Relaxed structures from a DFT study of the etch step *NbBr3 + *Br → NbBr4(g) (the Nb is an adatom, and takes Br from the terrace) on Nb(110) with 0.8 Br per nm² on its terrace

They can include metastable forms and reference structures, such as a clean host or a free molecule. Learned potentials proposed many of the starting structures, and made any amorphous part.

A slab (4 Br and 65 Nb atoms), relaxed in r2SCAN+rVV10 with the first 32 atoms held:
69
Lattice="11.4108 0 0 -3.8036 10.7582 0 0 0 22.5" pbc="T T F"
Nb 0.951 1.345 6
Nb 3.804 1.345 6
Nb 6.656 1.345 6
Nb 9.509 1.345 6
Nb 0 4.034 6
Nb 2.853 4.034 6
Nb 5.705 4.034 6
Nb 8.558 4.034 6
Nb -0.951 6.724 6
Nb 1.902 6.724 6
Nb 4.755 6.724 6
Nb 7.607 6.724 6
Nb -1.902 9.413 6
Nb 0.951 9.413 6
Nb 3.804 9.413 6
Nb 6.656 9.413 6
Nb 0 0 8.329
Nb 2.853 0 8.329
Nb 5.705 0 8.329
Nb 8.558 0 8.329
Nb -0.951 2.69 8.329
Nb 1.902 2.69 8.329
Nb 4.755 2.69 8.329
Nb 7.607 2.69 8.329
Nb -1.902 5.379 8.329
Nb 0.951 5.379 8.329
Nb 3.804 5.379 8.329
Nb 6.656 5.379 8.329
Nb -2.853 8.069 8.329
Nb 0 8.069 8.329
Nb 2.853 8.069 8.329
Nb 5.705 8.069 8.329
Nb 0.944 1.316 10.619
Nb 9.522 1.32 10.65
Nb 5.676 4.017 10.61
Nb 8.583 4.004 10.591
Nb 7.613 6.747 10.645
Nb -1.899 9.399 10.637
Nb 0.955 9.436 10.614
Nb 6.666 9.41 10.633
Nb 6.68 1.332 10.706
Nb 3.804 1.361 10.693
Nb 0.007 4.049 10.666
Nb 2.811 4.037 10.655
Nb -0.951 6.728 10.699
Nb 1.882 6.731 10.72
Nb 4.726 6.763 10.666
Nb 3.794 9.422 10.677
Nb 6.691 5.405 12.712
Nb -0.897 2.641 12.884
Nb 1.835 2.663 12.902
Nb -3.781 10.703 12.911
Nb -0.976 10.739 12.874
Nb 4.838 10.693 12.913
Nb 4.737 2.747 12.973
Nb 7.742 2.703 12.955
Nb 9.503 5.254 12.958
Nb 0.836 5.397 12.993
Nb 3.737 5.408 12.991
Nb 5.736 8.136 13.005
Nb 8.524 8.1 12.979
Nb 0.032 8.185 12.958
Nb 2.772 8.158 12.955
Nb 1.882 10.738 12.967
Nb 5.701 4.517 14.799
Br -1.056 6.807 14.973
Br 6.336 1.802 15.083
Br 3.029 3.747 15.083
Br 4.407 7.076 15.14

A slab (4 Br and 65 Nb atoms), relaxed in r2SCAN+rVV10 with the first 32 atoms held:
69
Lattice="11.4108 0 0 -3.8036 10.7582 0 0 0 22.5" pbc="T T F"
Nb 0.951 1.345 6
Nb 3.804 1.345 6
Nb 6.656 1.345 6
Nb 9.509 1.345 6
Nb 0 4.034 6
Nb 2.853 4.034 6
Nb 5.705 4.034 6
Nb 8.558 4.034 6
Nb -0.951 6.724 6
Nb 1.902 6.724 6
Nb 4.755 6.724 6
Nb 7.607 6.724 6
Nb -1.902 9.413 6
Nb 0.951 9.413 6
Nb 3.804 9.413 6
Nb 6.656 9.413 6
Nb 0 0 8.329
Nb 2.853 0 8.329
Nb 5.705 0 8.329
Nb 8.558 0 8.329
Nb -0.951 2.69 8.329
Nb 1.902 2.69 8.329
Nb 4.755 2.69 8.329
Nb 7.607 2.69 8.329
Nb -1.902 5.379 8.329
Nb 0.951 5.379 8.329
Nb 3.804 5.379 8.329
Nb 6.656 5.379 8.329
Nb -2.853 8.069 8.329
Nb 0 8.069 8.329
Nb 2.853 8.069 8.329
Nb 5.705 8.069 8.329
Nb 0.948 1.331 10.582
Nb -0.003 4.044 10.641
Nb 2.803 4.042 10.643
Nb 5.669 4.023 10.61
Nb 8.592 4.022 10.625
Nb 7.624 6.743 10.64
Nb 4.723 6.756 10.64
Nb -1.897 9.405 10.633
Nb 6.678 1.335 10.722
Nb 9.514 1.318 10.674
Nb 3.804 1.36 10.693
Nb -0.943 6.729 10.651
Nb 1.885 6.736 10.696
Nb 0.955 9.417 10.66
Nb 3.804 9.421 10.706
Nb 6.67 9.398 10.689
Nb 6.694 5.409 12.719
Nb -0.898 2.655 12.887
Nb 1.808 2.651 12.897
Nb -1.85 5.345 12.926
Nb 0.806 5.429 12.939
Nb -0.029 8.091 12.916
Nb -0.968 10.735 12.85
Nb 4.806 10.716 12.922
Nb 0.074 0.038 12.95
Nb 5.708 0.005 12.972
Nb 7.717 2.702 12.961
Nb 4.729 2.769 12.974
Nb 3.736 5.429 12.993
Nb -2.795 8.038 12.981
Nb 2.762 8.145 12.985
Nb 5.684 8.027 13.089
Nb 5.645 4.579 14.813
Br 7.14 9.226 15.037
Br 6.293 1.872 15.118
Br 2.98 3.738 15.057
Br 4.24 7.049 15.21

A slab (4 Br and 65 Nb atoms), relaxed in r2SCAN+rVV10 with the first 32 atoms held:
69
Lattice="11.4108 0 0 -3.8036 10.7582 0 0 0 22.5" pbc="T T F"
Nb 0.951 1.345 6
Nb 3.804 1.345 6
Nb 6.656 1.345 6
Nb 9.509 1.345 6
Nb 0 4.034 6
Nb 2.853 4.034 6
Nb 5.705 4.034 6
Nb 8.558 4.034 6
Nb -0.951 6.724 6
Nb 1.902 6.724 6
Nb 4.755 6.724 6
Nb 7.607 6.724 6
Nb -1.902 9.413 6
Nb 0.951 9.413 6
Nb 3.804 9.413 6
Nb 6.656 9.413 6
Nb 0 0 8.329
Nb 2.853 0 8.329
Nb 5.705 0 8.329
Nb 8.558 0 8.329
Nb -0.951 2.69 8.329
Nb 1.902 2.69 8.329
Nb 4.755 2.69 8.329
Nb 7.607 2.69 8.329
Nb -1.902 5.379 8.329
Nb 0.951 5.379 8.329
Nb 3.804 5.379 8.329
Nb 6.656 5.379 8.329
Nb -2.853 8.069 8.329
Nb 0 8.069 8.329
Nb 2.853 8.069 8.329
Nb 5.705 8.069 8.329
Nb 3.799 1.341 10.636
Nb 9.506 1.335 10.598
Nb 0.955 1.362 10.635
Nb 1.866 6.734 10.575
Nb 4.754 6.729 10.617
Nb -1.897 9.435 10.628
Nb 6.646 1.348 10.67
Nb 0.004 4.03 10.689
Nb 2.846 4.04 10.68
Nb 5.733 4.017 10.694
Nb 8.573 4.029 10.703
Nb -0.96 6.715 10.666
Nb 7.636 6.703 10.694
Nb 0.936 9.426 10.661
Nb 3.791 9.443 10.674
Nb 6.648 9.425 10.66
Nb 2.841 0.048 12.907
Nb -0.009 0.061 12.86
Nb 4.739 2.632 12.945
Nb 7.673 2.615 12.89
Nb 3.735 5.407 12.854
Nb -2.765 8.069 12.916
Nb -0.106 8.131 12.888
Nb 2.778 8.064 12.925
Nb 5.71 8.118 12.851
Nb 5.605 0.075 12.973
Nb 8.572 0.057 13.002
Nb 10.443 2.584 12.959
Nb 1.893 2.67 12.95
Nb -1.827 5.346 12.972
Nb 6.744 5.341 13.042
Nb 0.994 5.509 12.967
Nb 4.382 7.009 14.801
Br 0.131 3.963 14.971
Br 5.123 4.346 15.074
Br 7.2 7.216 15.089
Br 3.358 9.669 15.103

A molecule (4 Br and 1 Nb atoms, net moment 1 μB), relaxed in r2SCAN+rVV10:
5
pbc="F F F"
Nb -0.001 0 0
Br 1.213 -1.513 1.442
Br -0.707 1.826 1.416
Br 1.379 0.789 -1.821
Br -1.885 -1.102 -1.038

A molecule (4 Br and 1 Nb atoms, net moment 1 μB), relaxed in r2SCAN+rVV10:
5
pbc="F F F"
Nb 0 -0.001 0
Br 2.066 -0.009 -1.255
Br 0.02 2.056 1.27
Br -2.052 0.016 -1.277
Br -0.034 -2.062 1.262

A slab (4 Br and 65 Nb atoms), relaxed in r2SCAN+rVV10 with the first 32 atoms held:
69
Lattice="11.4108 0 0 -3.8036 10.7582 0 0 0 22.5" pbc="T T F"
Nb 0.951 1.345 6
Nb 3.804 1.345 6
Nb 6.656 1.345 6
Nb 9.509 1.345 6
Nb 0 4.034 6
Nb 2.853 4.034 6
Nb 5.705 4.034 6
Nb 8.558 4.034 6
Nb -0.951 6.724 6
Nb 1.902 6.724 6
Nb 4.755 6.724 6
Nb 7.607 6.724 6
Nb -1.902 9.413 6
Nb 0.951 9.413 6
Nb 3.804 9.413 6
Nb 6.656 9.413 6
Nb 0 0 8.329
Nb 2.853 0 8.329
Nb 5.705 0 8.329
Nb 8.558 0 8.329
Nb -0.951 2.69 8.329
Nb 1.902 2.69 8.329
Nb 4.755 2.69 8.329
Nb 7.607 2.69 8.329
Nb -1.902 5.379 8.329
Nb 0.951 5.379 8.329
Nb 3.804 5.379 8.329
Nb 6.656 5.379 8.329
Nb -2.853 8.069 8.329
Nb 0 8.069 8.329
Nb 2.853 8.069 8.329
Nb 5.705 8.069 8.329
Nb 9.509 1.323 10.606
Nb 2.816 4.018 10.607
Nb 5.741 4.022 10.636
Nb 8.569 4.037 10.648
Nb 4.753 6.747 10.648
Nb 3.824 9.407 10.63
Nb 6.662 9.42 10.612
Nb 3.826 1.335 10.716
Nb 6.672 1.319 10.654
Nb 0.948 1.358 10.705
Nb -0.04 4.041 10.652
Nb -0.962 6.737 10.708
Nb 7.604 6.727 10.669
Nb 1.888 6.762 10.674
Nb -1.912 9.418 10.652
Nb 0.937 9.421 10.686
Nb 3.84 5.412 12.765
Nb 7.676 2.64 12.891
Nb 4.884 2.683 12.936
Nb 10.405 2.651 12.909
Nb 9.395 5.425 12.93
Nb 8.505 8.12 12.893
Nb 1.988 10.698 12.894
Nb 4.811 10.71 12.901
Nb 7.56 10.737 12.896
Nb 1.888 2.759 12.979
Nb 6.75 5.309 12.952
Nb 0.906 5.419 13.015
Nb 5.677 8.105 12.996
Nb -0.095 8.153 12.976
Nb 2.852 8.165 12.996
Nb -0.971 10.745 12.958
Nb 2.759 4.574 14.89
Br 3.477 1.896 15.121
Br 0.187 3.724 15.1
Br 5.174 6.246 15.079
Br 1.513 7.121 15.174

A slab (4 Br and 65 Nb atoms), relaxed in r2SCAN+rVV10 with the first 32 atoms held:
69
Lattice="11.4108 0 0 -3.8036 10.7582 0 0 0 22.5" pbc="T T F"
Nb 0.951 1.345 6
Nb 3.804 1.345 6
Nb 6.656 1.345 6
Nb 9.509 1.345 6
Nb 0 4.034 6
Nb 2.853 4.034 6
Nb 5.705 4.034 6
Nb 8.558 4.034 6
Nb -0.951 6.724 6
Nb 1.902 6.724 6
Nb 4.755 6.724 6
Nb 7.607 6.724 6
Nb -1.902 9.413 6
Nb 0.951 9.413 6
Nb 3.804 9.413 6
Nb 6.656 9.413 6
Nb 0 0 8.329
Nb 2.853 0 8.329
Nb 5.705 0 8.329
Nb 8.558 0 8.329
Nb -0.951 2.69 8.329
Nb 1.902 2.69 8.329
Nb 4.755 2.69 8.329
Nb 7.607 2.69 8.329
Nb -1.902 5.379 8.329
Nb 0.951 5.379 8.329
Nb 3.804 5.379 8.329
Nb 6.656 5.379 8.329
Nb -2.853 8.069 8.329
Nb 0 8.069 8.329
Nb 2.853 8.069 8.329
Nb 5.705 8.069 8.329
Nb 9.502 1.328 10.614
Nb 7.615 6.74 10.614
Nb -1.915 9.401 10.614
Nb 3.817 9.426 10.614
Nb 6.657 9.413 10.596
Nb 3.82 1.327 10.678
Nb 6.659 1.343 10.682
Nb 0.959 1.355 10.682
Nb -0.022 4.044 10.679
Nb 2.852 4.035 10.691
Nb 5.727 4.025 10.678
Nb 8.558 4.034 10.661
Nb -0.954 6.726 10.681
Nb 1.885 6.742 10.679
Nb 4.747 6.713 10.683
Nb 0.951 9.414 10.661
Nb 7.702 2.624 12.925
Nb 10.375 2.659 12.897
Nb 6.74 5.412 12.901
Nb 9.413 5.446 12.925
Nb -0.096 8.138 12.926
Nb 5.735 8.104 12.868
Nb 8.515 8.099 12.908
Nb 2.854 8.16 12.897
Nb -0.954 10.667 12.901
Nb 1.997 10.689 12.926
Nb 4.797 10.728 12.905
Nb 7.581 10.72 12.868
Nb 1.861 2.632 12.967
Nb 4.792 2.662 13.03
Nb 0.91 5.409 13.029
Nb 3.844 5.437 12.967
Nb 2.854 4.034 14.967
Br 3.428 1.405 15.122
Br 0.184 3.701 15.12
Br 5.525 4.366 15.121
Br 2.278 6.661 15.12

A slab (4 Br and 65 Nb atoms), relaxed in r2SCAN+rVV10 with the first 32 atoms held:
69
Lattice="11.4108 0 0 -3.8036 10.7582 0 0 0 22.5" pbc="T T F"
Nb 0.951 1.345 6
Nb 3.804 1.345 6
Nb 6.656 1.345 6
Nb 9.509 1.345 6
Nb 0 4.034 6
Nb 2.853 4.034 6
Nb 5.705 4.034 6
Nb 8.558 4.034 6
Nb -0.951 6.724 6
Nb 1.902 6.724 6
Nb 4.755 6.724 6
Nb 7.607 6.724 6
Nb -1.902 9.413 6
Nb 0.951 9.413 6
Nb 3.804 9.413 6
Nb 6.656 9.413 6
Nb 0 0 8.329
Nb 2.853 0 8.329
Nb 5.705 0 8.329
Nb 8.558 0 8.329
Nb -0.951 2.69 8.329
Nb 1.902 2.69 8.329
Nb 4.755 2.69 8.329
Nb 7.607 2.69 8.329
Nb -1.902 5.379 8.329
Nb 0.951 5.379 8.329
Nb 3.804 5.379 8.329
Nb 6.656 5.379 8.329
Nb -2.853 8.069 8.329
Nb 0 8.069 8.329
Nb 2.853 8.069 8.329
Nb 5.705 8.069 8.329
Nb 0.939 1.331 10.616
Nb 9.508 1.345 10.598
Nb 6.668 1.358 10.618
Nb 8.551 4.018 10.616
Nb 6.664 9.43 10.615
Nb 3.805 1.345 10.662
Nb 0.009 4.046 10.683
Nb 2.869 4.016 10.678
Nb 5.707 4.033 10.682
Nb -0.972 6.733 10.68
Nb 1.902 6.723 10.692
Nb 4.777 6.715 10.678
Nb 7.607 6.723 10.663
Nb -1.903 9.414 10.682
Nb 0.935 9.431 10.681
Nb 3.795 9.401 10.683
Nb 8.586 0.038 12.869
Nb 11.371 0.029 12.909
Nb 2.758 0.066 12.926
Nb 5.706 0.089 12.902
Nb 1.9 2.598 12.899
Nb 4.849 2.623 12.928
Nb 10.433 2.65 12.868
Nb 7.645 2.66 12.911
Nb 6.752 5.312 12.925
Nb 9.426 5.348 12.902
Nb 5.79 8.102 12.901
Nb 8.462 8.136 12.925
Nb 0.912 5.322 12.969
Nb 3.839 5.355 13.028
Nb -0.039 8.095 13.03
Nb 2.893 8.124 12.969
Nb 1.905 6.722 14.968
Br 2.481 4.092 15.12
Br -0.766 6.389 15.124
Br 4.575 7.056 15.123
Br 1.326 9.351 15.124
